Relaxed structures: I4/mcm V5Si3(100) on P-6m2 WC(10-10)

2 cells of V5Si3(100) on 10 of WC(10-10), with [010] along [1-21-9]; the film is strained by −2.0% and −4.1% in the plane and +1.7% along its normal. The learned potential PET-MAD placed the film on the substrate, for up to three pairs of terminations. DFT then relaxed up to 6 Å on each side of the interface, with the rest of the substrate held and the rest of the film rigid, and the same atoms of each slab alone.

The interface (50 C, 36 Si, 60 V and 50 W atoms), relaxed in r2SCAN+rVV10:
196
Lattice="-8.4986 2.9049 0 -2.8329 -8.7147 0 0 0 40.32" pbc="T T F"
W -8.501 -5.81 7.308
W -5.668 -5.81 7.308
W -2.835 -5.81 7.308
W -8.501 -2.905 7.308
W -5.668 -2.905 7.308
W -2.835 -2.905 7.308
W -8.501 0 7.308
W -5.668 0 7.308
W -2.835 0 7.308
W -0.002 0 7.308
C -4.253 -7.263 8.034
C -9.918 -4.358 8.034
C -7.086 -4.358 8.034
C -4.253 -4.358 8.034
C -1.42 -4.358 8.034
C -7.086 -1.453 8.034
C -4.253 -1.453 8.034
C -1.42 -1.453 8.034
C -7.086 1.452 8.034
C -4.253 1.452 8.034
W -5.667 -7.262 9.739
W -2.834 -7.262 9.739
W -8.5 -4.357 9.739
W -5.667 -4.357 9.739
W -2.834 -4.357 9.739
W -8.5 -1.452 9.739
W -5.667 -1.452 9.739
W -2.834 -1.452 9.739
W -8.5 1.452 9.739
W -5.667 1.452 9.739
C -9.92 -5.81 10.595
C -7.087 -5.81 10.595
C -4.254 -5.81 10.595
C -9.92 -2.905 10.595
C -7.087 -2.905 10.595
C -4.254 -2.905 10.595
C -1.421 -2.905 10.595
C -7.087 0 10.595
C -4.254 0 10.595
C -1.421 0 10.595
W -8.499 -5.81 12.269
W -5.666 -5.81 12.269
W -2.833 -5.81 12.269
W -8.499 -2.905 12.269
W -5.666 -2.905 12.269
W -2.833 -2.905 12.269
W -8.499 0 12.269
W -5.666 0 12.269
W -2.833 0 12.269
W 0 0 12.269
C -4.249 -7.262 13.108
C -9.915 -4.357 13.108
C -7.082 -4.357 13.108
C -4.249 -4.357 13.108
C -1.416 -4.357 13.108
C -7.082 -1.453 13.108
C -4.249 -1.453 13.108
C -1.416 -1.453 13.108
C -7.082 1.452 13.108
C -4.249 1.452 13.108
W -5.663 -7.269 14.783
W -2.83 -7.261 14.79
W -8.502 -4.356 14.796
W -5.667 -4.362 14.776
W -2.83 -4.354 14.796
W -8.501 -1.456 14.796
W -2.83 -1.454 14.796
W -5.665 -1.448 14.776
W -8.501 1.451 14.79
W -5.668 1.459 14.783
C -9.921 -5.802 15.625
C -7.087 -5.813 15.634
C -4.241 -5.815 15.606
C -7.09 -2.915 15.611
C -4.242 -2.895 15.611
C -7.09 0.005 15.607
C -4.245 0.003 15.634
C -1.41 -0.008 15.625
C -9.911 -2.904 15.667
C -1.42 -2.906 15.667
W -8.508 -5.805 17.302
W -5.654 -5.823 17.278
W -2.843 -5.805 17.328
W -5.666 -2.905 17.263
W -8.488 -0.005 17.328
W -5.677 0.012 17.278
W -2.823 -0.005 17.302
W 0 0 17.338
W -8.501 -2.909 17.35
W -2.83 -2.901 17.35
C -4.286 -4.36 17.973
C -7.045 -1.45 17.975
C -4.198 -7.264 18.093
C -7.019 -4.424 18.119
C -4.312 -1.386 18.118
C -7.133 1.454 18.093
C -4.249 1.452 18.131
C -9.969 -4.292 18.208
C -1.363 -1.518 18.208
C -1.416 -4.357 18.257
V -5.309 -4.243 19.637
V -6.017 -1.568 19.637
V -7.344 -5.91 19.686
V -3.983 0.099 19.686
V -3.041 -7.412 19.778
V -8.289 1.602 19.778
V -1.625 -3.041 19.864
V -9.704 -2.77 19.863
Si -5.228 -6.679 20.553
Si -7.494 -3.489 20.575
Si -3.834 -2.323 20.576
Si -6.101 0.868 20.551
V -9.02 -5.367 21.46
V -3.704 -4.795 21.458
V -7.624 -1.016 21.456
V -2.308 -0.444 21.462
Si -2.126 -6.541 22.024
Si -9.913 -1.453 22.024
Si -9.201 0.729 22.024
Si -8.497 2.905 21.991
V -6.372 -5.094 22.157
V -5.664 -2.906 22.16
V -4.956 -0.717 22.156
V -4.248 1.452 22.159
V -4.374 -6.988 22.886
V -8.381 -3.191 22.896
V -2.947 -2.62 22.897
V -6.953 1.177 22.885
Si -8.141 -5.708 23.738
Si -4.602 -4.463 23.734
Si -6.726 -1.348 23.733
Si -3.187 -0.103 23.738
V -2.388 -5.245 24.19
V -10.358 -4.932 24.189
V -0.969 -0.879 24.189
V -8.94 -0.566 24.19
V -6.085 -6.377 24.782
V -6.657 -3.791 24.782
V -4.671 -2.02 24.782
V -5.243 0.566 24.782
Si -3.889 -7.157 25.301
Si -8.856 -3.012 25.301
Si -2.472 -2.8 25.301
Si -7.439 1.345 25.301
V -8.653 -5.515 26.17
V -4.092 -4.654 26.171
V -7.237 -1.157 26.17
V -2.675 -0.297 26.171
V -2.832 -8.714 26.877
Si -6.372 -5.085 26.892
V -1.416 -4.356 26.877
V -10.622 -3.63 26.892
Si -5.664 -2.906 26.877
Si -4.955 -0.727 26.892
V -9.205 0.727 26.892
Si -4.247 1.452 26.877
V -4.799 -6.832 27.599
V -7.945 -3.336 27.598
V -3.383 -2.475 27.599
V -6.529 1.021 27.598
Si -9.581 -5.187 28.433
Si -3.163 -4.981 28.435
Si -8.164 -0.83 28.433
Si -1.747 -0.623 28.435
V -7.378 -5.958 28.983
V -5.365 -4.207 28.982
V -5.961 -1.601 28.983
V -3.949 0.15 28.982
V -3.091 -7.423 29.585
V -1.675 -3.065 29.585
V -9.652 -2.741 29.585
V -8.236 1.616 29.585
Si -5.322 -6.643 30.037
Si -7.421 -3.524 30.036
Si -3.905 -2.286 30.037
Si -6.005 0.833 30.036
V -9.122 -5.356 30.792
V -3.622 -4.811 30.793
V -7.706 -0.999 30.792
V -2.206 -0.454 30.793
V -7.08 -7.257 31.642
V -6.372 -5.084 31.62
V -5.664 -2.9 31.642
V -4.955 -0.726 31.62
Si -11.329 -5.807 31.817
Si -10.619 -3.63 31.794
Si -9.913 -1.45 31.817
Si -9.203 0.727 31.794
V -4.502 -6.933 32.339
V -8.239 -3.225 32.341
V -3.085 -2.576 32.339
V -6.822 1.132 32.341
Si -8.319 -5.616 33.095
Si -4.431 -4.54 33.095
Si -6.902 -1.259 33.095
Si -3.014 -0.183 33.095

The strained slab of I4/mcm V5Si3(100) alone (36 Si and 60 V atoms), relaxed in r2SCAN+rVV10:
96
Lattice="-8.4986 2.9049 0 -2.8329 -8.7147 0 0 0 26.88" pbc="T T F"
V -7.479 -5.921 6.74
V -5.255 -4.255 6.74
V -6.062 -1.564 6.74
V -3.839 0.102 6.74
V -3.084 -7.438 7.205
V -1.667 -3.081 7.205
V -9.65 -2.739 7.205
V -8.233 1.619 7.205
Si -5.306 -6.651 7.494
Si -7.428 -3.525 7.494
Si -3.889 -2.294 7.494
Si -6.012 0.832 7.494
V -9.071 -5.383 8.331
V -3.662 -4.794 8.331
V -7.655 -1.025 8.331
V -2.246 -0.437 8.331
V -6.367 -5.088 9.145
V -4.95 -0.731 9.145
Si -10.616 -3.636 9.197
V -5.659 -2.91 9.154
Si -9.908 -1.457 9.22
Si -9.2 0.721 9.197
V -4.242 1.448 9.154
Si -8.492 2.9 9.22
V -4.411 -6.965 9.884
V -8.322 -3.212 9.884
V -2.995 -2.608 9.884
V -6.906 1.146 9.884
Si -8.137 -5.706 10.711
Si -4.597 -4.471 10.711
Si -6.721 -1.349 10.711
Si -3.18 -0.114 10.711
V -2.408 -5.246 11.293
V -10.326 -4.931 11.293
V -0.992 -0.888 11.293
V -8.909 -0.574 11.293
V -6.085 -6.383 11.803
V -6.649 -3.794 11.803
V -4.669 -2.025 11.803
V -5.232 0.563 11.803
Si -3.884 -7.162 12.328
Si -8.851 -3.016 12.328
Si -2.467 -2.804 12.328
Si -7.434 1.341 12.328
V -8.648 -5.519 13.197
V -4.086 -4.658 13.197
V -7.232 -1.162 13.197
V -2.67 -0.301 13.197
Si -6.367 -5.089 13.919
V -10.617 -3.635 13.919
Si -5.658 -2.91 13.904
V -9.909 -1.456 13.904
Si -4.95 -0.732 13.919
V -9.2 0.723 13.919
Si -4.242 1.447 13.904
V -8.493 2.902 13.904
V -4.794 -6.837 14.626
V -7.94 -3.341 14.625
V -3.377 -2.479 14.626
V -6.524 1.017 14.625
Si -9.575 -5.192 15.46
Si -3.158 -4.985 15.462
Si -8.159 -0.834 15.46
Si -1.742 -0.628 15.462
V -7.373 -5.963 16.01
V -5.36 -4.212 16.009
V -5.956 -1.605 16.01
V -3.943 0.146 16.009
V -3.086 -7.427 16.611
V -1.67 -3.07 16.611
V -9.647 -2.746 16.611
V -8.231 1.612 16.611
Si -5.317 -6.648 17.063
Si -7.416 -3.529 17.063
Si -3.9 -2.29 17.063
Si -6 0.829 17.063
V -9.117 -5.361 17.818
V -3.617 -4.815 17.82
V -7.7 -1.003 17.818
V -2.2 -0.458 17.82
V -6.367 -5.088 18.647
V -4.95 -0.731 18.647
V -7.075 -7.262 18.669
V -5.659 -2.904 18.669
Si -10.614 -3.635 18.821
Si -9.907 -1.454 18.843
Si -9.197 0.723 18.821
Si -8.491 2.903 18.843
V -4.497 -6.937 19.365
V -8.234 -3.23 19.368
V -3.08 -2.58 19.365
V -6.817 1.128 19.368
Si -8.314 -5.621 20.122
Si -4.426 -4.544 20.122
Si -6.897 -1.263 20.122
Si -3.009 -0.187 20.122

The interface (50 C, 36 Si, 60 V and 50 W atoms), relaxed in r2SCAN+rVV10:
196
Lattice="-8.4986 2.9049 0 -2.8329 -8.7147 0 0 0 38.4" pbc="T T F"
W -8.501 -5.81 6.568
W -5.668 -5.81 6.568
W -2.835 -5.81 6.568
W -8.501 -2.905 6.568
W -5.668 -2.905 6.568
W -2.835 -2.905 6.568
W -8.501 0 6.568
W -5.668 0 6.568
W -2.835 0 6.568
W -0.002 0 6.568
C -4.253 -7.263 7.294
C -9.918 -4.358 7.294
C -7.086 -4.358 7.294
C -4.253 -4.358 7.294
C -1.42 -4.358 7.294
C -7.086 -1.453 7.294
C -4.253 -1.453 7.294
C -1.42 -1.453 7.294
C -7.086 1.452 7.294
C -4.253 1.452 7.294
W -5.667 -7.262 8.999
W -2.834 -7.262 8.999
W -8.5 -4.357 8.999
W -5.667 -4.357 8.999
W -2.834 -4.357 8.999
W -8.5 -1.452 8.999
W -5.667 -1.452 8.999
W -2.834 -1.452 8.999
W -8.5 1.452 8.999
W -5.667 1.452 8.999
C -9.92 -5.81 9.855
C -7.087 -5.81 9.855
C -4.254 -5.81 9.855
C -9.92 -2.905 9.855
C -7.087 -2.905 9.855
C -4.254 -2.905 9.855
C -1.421 -2.905 9.855
C -7.087 0 9.855
C -4.254 0 9.855
C -1.421 0 9.855
W -8.499 -5.81 11.529
W -5.666 -5.81 11.529
W -2.833 -5.81 11.529
W -8.499 -2.905 11.529
W -5.666 -2.905 11.529
W -2.833 -2.905 11.529
W -8.499 0 11.529
W -5.666 0 11.529
W -2.833 0 11.529
W 0 0 11.529
C -4.249 -7.262 12.368
C -9.915 -4.357 12.368
C -7.082 -4.357 12.368
C -4.249 -4.357 12.368
C -1.416 -4.357 12.368
C -7.082 -1.453 12.368
C -4.249 -1.453 12.368
C -1.416 -1.453 12.368
C -7.082 1.452 12.368
C -4.249 1.452 12.368
W -5.662 -7.258 14.035
W -8.502 -4.362 14.035
W -5.664 -4.354 14.043
W -5.666 -1.453 14.05
W -2.833 -1.458 14.044
W -8.498 -1.447 14.044
W -5.667 1.448 14.043
W -2.833 -7.262 14.054
W -2.832 -4.357 14.051
W -8.499 1.452 14.051
C -9.919 -5.809 14.897
C -7.082 -5.81 14.858
C -4.245 -5.811 14.897
C -9.924 -2.909 14.888
C -7.08 -2.904 14.87
C -4.251 -2.909 14.881
C -1.416 -2.905 14.886
C -7.08 0.004 14.881
C -4.251 -0.001 14.87
C -1.407 0.004 14.888
W -8.471 -5.8 16.544
W -5.693 -5.82 16.544
W -8.496 -2.943 16.513
W -2.835 0.038 16.513
W -2.809 -5.816 16.591
W -5.67 -2.905 16.57
W -2.815 -2.918 16.56
W -8.516 0.013 16.56
W -5.661 0 16.57
W -0.023 0.006 16.591
C -4.26 -4.283 17.295
C -4.249 -1.528 17.325
C -7.082 -1.377 17.325
C -7.071 1.378 17.295
C -7.023 -7.276 17.369
C -4.237 -7.248 17.449
C -9.927 -4.372 17.449
C -7.14 -4.344 17.369
C -1.465 -4.369 17.518
C -1.367 -1.441 17.518
Si -8.41 -1.793 18.628
Si -2.92 -1.112 18.628
Si -9.822 -6.152 18.674
Si -4.34 -5.468 18.674
V -5.593 -7.436 19.057
V -8.57 -4.184 19.057
V -4.117 -3.087 19.121
V -7.213 0.182 19.121
V -2.832 -7.263 19.322
V -1.416 -2.905 19.389
Si -6.345 -3.635 19.712
Si -4.985 0.73 19.711
V -2.13 -5.077 19.771
V -0.701 -0.734 19.772
Si -5.665 -1.453 19.917
Si -7.082 -5.81 19.976
V -7.88 -1.991 20.84
V -3.45 -0.914 20.84
V -9.308 -6.332 20.87
V -4.855 -5.288 20.87
Si -4.514 -7.812 21.355
Si -9.649 -3.809 21.355
Si -3.095 -3.455 21.383
Si -8.235 0.549 21.383
V -6.814 -7.156 22.032
V -7.349 -4.464 22.032
V -5.391 -2.775 22.02
V -5.939 -0.13 22.019
V -3.123 -5.94 22.562
V -11.04 -5.681 22.561
V -1.705 -1.572 22.559
V -9.625 -1.334 22.558
Si -8.827 -6.412 23.164
Si -5.335 -5.207 23.164
Si -7.409 -2.053 23.157
Si -3.921 -0.852 23.157
V -5.113 -7.693 23.965
V -9.05 -3.928 23.965
V -3.696 -3.336 23.965
V -7.633 0.429 23.965
Si -2.831 -7.263 24.686
V -7.081 -5.809 24.687
Si -2.123 -5.085 24.672
V -6.374 -3.63 24.672
Si -1.415 -2.906 24.686
V -5.665 -1.452 24.687
Si -0.707 -0.727 24.672
V -4.957 0.727 24.672
V -9.757 -6.106 25.394
V -4.405 -5.515 25.393
V -8.341 -1.749 25.394
V -2.988 -1.158 25.393
Si -6.023 -7.369 26.262
Si -8.136 -4.251 26.263
Si -4.606 -3.011 26.262
Si -6.72 0.106 26.263
V -3.828 -8.141 26.788
V -2.411 -3.784 26.788
V -10.332 -3.476 26.788
V -8.916 0.881 26.788
V -8.091 -6.685 27.259
V -6.069 -4.934 27.258
V -6.674 -2.328 27.259
V -4.653 -0.576 27.258
Si -10.276 -5.919 27.874
Si -3.885 -5.7 27.873
Si -8.86 -1.561 27.874
Si -2.468 -1.343 27.873
V -5.475 -7.568 28.687
V -8.682 -4.051 28.685
V -4.059 -3.211 28.687
V -7.265 0.307 28.685
Si -7.078 -5.81 29.314
Si -6.37 -3.631 29.33
Si -5.661 -1.452 29.314
Si -4.954 0.727 29.33
V -2.832 -7.262 29.454
V -2.124 -5.083 29.471
V -1.415 -2.904 29.454
V -0.707 -0.725 29.471
V -9.321 -6.254 30.222
V -4.837 -5.367 30.223
V -7.905 -1.897 30.222
V -3.421 -1.009 30.223
Si -4.634 -7.86 31.073
Si -9.524 -3.758 31.069
Si -3.217 -3.503 31.073
Si -8.107 0.599 31.069
V -6.881 -7.074 31.35
V -5.465 -2.717 31.35
V -7.276 -4.548 31.351
V -5.86 -0.191 31.351
V -3.222 -5.917 31.831
V -10.936 -5.699 31.832
V -1.805 -1.559 31.831
V -9.519 -1.342 31.832

The strained slab of I4/mcm V5Si3(100) alone (36 Si and 60 V atoms), relaxed in r2SCAN+rVV10:
96
Lattice="-8.4986 2.9049 0 -2.8329 -8.7147 0 0 0 26.88" pbc="T T F"
Si -10.069 -6.004 6.726
Si -4.091 -5.617 6.725
Si -8.652 -1.647 6.726
Si -2.674 -1.26 6.725
V -5.414 -7.585 7.499
V -8.743 -4.036 7.499
V -3.997 -3.228 7.499
V -7.327 0.321 7.499
Si -7.079 -5.811 7.984
Si -6.37 -3.633 8.016
Si -5.663 -1.454 7.984
Si -4.954 0.725 8.016
V -2.83 -7.262 8.146
V -1.413 -2.905 8.146
V -2.122 -5.087 8.168
V -0.706 -0.729 8.168
V -9.273 -6.283 9.038
V -4.886 -5.341 9.038
V -7.856 -1.925 9.038
V -3.469 -0.984 9.038
Si -4.58 -7.882 9.785
Si -9.578 -3.742 9.786
Si -3.163 -3.525 9.785
Si -8.162 0.615 9.786
V -6.817 -7.099 10.247
V -7.34 -4.523 10.248
V -5.401 -2.742 10.247
V -5.924 -0.166 10.248
V -3.138 -5.96 10.85
V -11.021 -5.664 10.85
V -1.721 -1.603 10.85
V -9.605 -1.306 10.85
Si -8.824 -6.435 11.409
Si -5.334 -5.187 11.409
Si -7.408 -2.078 11.409
Si -3.917 -0.829 11.409
V -5.111 -7.695 12.255
V -9.047 -3.929 12.256
V -3.694 -3.338 12.255
V -7.631 0.428 12.256
Si -2.829 -7.265 12.977
V -7.079 -5.811 12.977
Si -2.121 -5.086 12.963
V -6.372 -3.632 12.962
Si -1.413 -2.908 12.977
V -5.662 -1.453 12.977
Si -0.704 -0.729 12.963
V -4.955 0.726 12.962
V -9.755 -6.107 13.685
V -4.402 -5.516 13.683
V -8.338 -1.75 13.685
V -2.986 -1.159 13.683
Si -6.021 -7.37 14.552
Si -8.134 -4.253 14.554
Si -4.604 -3.013 14.552
Si -6.718 0.105 14.554
V -3.825 -8.142 15.078
V -2.409 -3.785 15.078
V -10.33 -3.477 15.079
V -8.914 0.88 15.079
V -8.089 -6.687 15.55
V -6.067 -4.935 15.549
V -6.672 -2.329 15.55
V -4.651 -0.578 15.549
Si -10.274 -5.92 16.164
Si -3.882 -5.702 16.163
Si -8.857 -1.563 16.164
Si -2.466 -1.344 16.163
V -5.473 -7.57 16.978
V -8.679 -4.052 16.976
V -4.056 -3.212 16.978
V -7.263 0.305 16.976
Si -7.075 -5.811 17.604
Si -6.368 -3.632 17.621
Si -5.659 -1.454 17.604
Si -4.951 0.725 17.621
V -2.83 -7.263 17.745
V -1.413 -2.905 17.745
V -2.121 -5.084 17.761
V -0.705 -0.727 17.761
V -9.319 -6.255 18.513
V -4.835 -5.368 18.514
V -7.902 -1.898 18.513
V -3.418 -1.011 18.514
Si -4.632 -7.862 19.364
Si -9.521 -3.759 19.359
Si -3.215 -3.504 19.364
Si -8.105 0.598 19.359
V -6.879 -7.076 19.64
V -7.274 -4.549 19.642
V -5.463 -2.718 19.64
V -5.858 -0.192 19.642
V -3.22 -5.918 20.122
V -10.934 -5.701 20.123
V -1.803 -1.561 20.122
V -9.517 -1.344 20.123
